Relaxed point defects in ErPt (P63/mmc)

Each is one defect in a periodic cell, named by the atoms that it adds and removes. Nearby atoms may have rearranged, and its site needn't be the most stable one. Unless it was free, the lattice is the bulk crystal's, which may come from another functional.

One Er vacancy (Er23Pt24), relaxed in r2SCAN:
47
Lattice="8.6062 0 -5.6425 -4.3031 7.4532 -5.6425 4.3031 7.4532 5.6425" pbc="T T T"
Pt 4.304 7.396 -8.521
Er 4.335 4.987 -7.053
Er 2.192 8.722 -7.141
Er 6.412 8.717 -7.141
Pt 0.011 7.467 -5.657
Pt 4.288 7.48 -5.662
Pt 8.589 7.456 -5.657
Pt 2.183 11.179 -5.662
Pt 6.439 11.153 -5.662
Pt 6.406 3.756 -5.585
Pt 8.605 14.849 -5.585
Er 4.248 2.478 -4.227
Er -2.118 6.166 -4.227
Er 2.137 6.219 -4.232
Er 6.432 6.262 -4.237
Er 0.055 9.931 -4.237
Er 4.303 9.938 -4.246
Er 8.606 9.921 -4.232
Er 6.421 13.619 -4.237
Pt 6.405 3.754 -2.879
Pt 4.292 0.014 -2.806
Pt -2.135 3.7 -2.802
Pt 2.121 3.726 -2.802
Pt -0.006 7.437 -2.806
Pt 4.289 7.458 -2.815
Pt 8.624 7.456 -2.806
Pt 2.163 11.19 -2.815
Pt 6.458 11.165 -2.815
Er 8.609 4.921 -1.498
Er 4.303 4.931 -1.411
Er 2.148 8.693 -1.411
Er 6.458 8.693 -1.411
Er -0.032 12.441 -1.411
Er 4.303 12.426 -1.411
Er 2.111 1.269 -1.323
Er -0.003 4.921 -1.323
Er 10.801 8.717 -1.323
Pt 8.612 7.437 -0.015
Pt 4.317 7.458 -0.006
Pt 2.148 11.165 -0.006
Pt 6.443 11.19 -0.006
Pt 2.202 3.754 0.058
Er 6.469 6.219 1.411
Er 2.174 6.262 1.416
Er 4.303 9.938 1.425
Pt 2.2 3.756 2.764
Pt 4.318 7.48 2.841

One Pt vacancy (Er24Pt23), relaxed in r2SCAN:
47
Lattice="8.6062 0 -5.6425 -4.3031 7.4532 -5.6425 4.3031 7.4532 5.6425" pbc="T T T"
Pt 4.303 7.453 -8.422
Er 4.317 4.963 -7.024
Er 2.139 8.687 -7.024
Er 6.453 8.711 -7.024
Pt 2.152 3.727 -5.642
Pt 6.488 3.678 -5.635
Pt -0.059 7.449 -5.635
Pt 4.303 7.453 -5.596
Pt 6.48 11.233 -5.635
Er 8.613 2.438 -4.176
Er 4.322 2.472 -4.237
Er -2.195 6.229 -4.176
Er 2.125 6.207 -4.222
Er 6.471 6.19 -4.222
Er -0.02 9.927 -4.237
Er 4.313 9.962 -4.222
Er 8.607 9.961 -4.237
Er 6.492 13.693 -4.176
Pt 4.303 0 -2.821
Pt -2.152 3.727 -2.821
Pt 2.147 3.703 -2.831
Pt 6.473 3.71 -2.811
Pt -0.023 7.445 -2.811
Pt 4.303 7.453 -2.821
Pt 8.63 7.461 -2.831
Pt 2.133 11.196 -2.831
Pt 6.46 11.204 -2.811
Er 2.115 1.213 -1.466
Er 10.801 8.678 -1.466
Er -0.007 12.468 -1.466
Er -0.001 4.946 -1.405
Er 4.293 4.944 -1.421
Er 8.627 4.979 -1.405
Er 2.135 8.716 -1.421
Er 6.481 8.699 -1.421
Er 4.284 12.435 -1.405
Pt 2.126 3.673 -0.007
Pt 6.455 3.727 0
Pt 0 7.453 0
Pt 4.303 7.453 -0.046
Pt 8.665 7.458 -0.007
Pt 2.118 11.229 -0.007
Er 2.153 6.196 1.382
Er 6.467 6.22 1.382
Er 4.289 9.944 1.382
Pt 2.152 3.727 2.821
Pt 4.303 7.453 2.779
